Relaxed crystal structures

Mg6GeO8 (Fm-3m), relaxed in r2SCAN+rVV10:
{"group": "Fm-3m", "cell": {"a": 8.367}, "sites": [["Mg", "24d", 0, 0.25, 0.25], ["Ge", "4a", 0, 0, 0], ["O", "8c", 0.25, 0.25, 0.25], ["O", "24e", 0.2278, 0, 0]]}
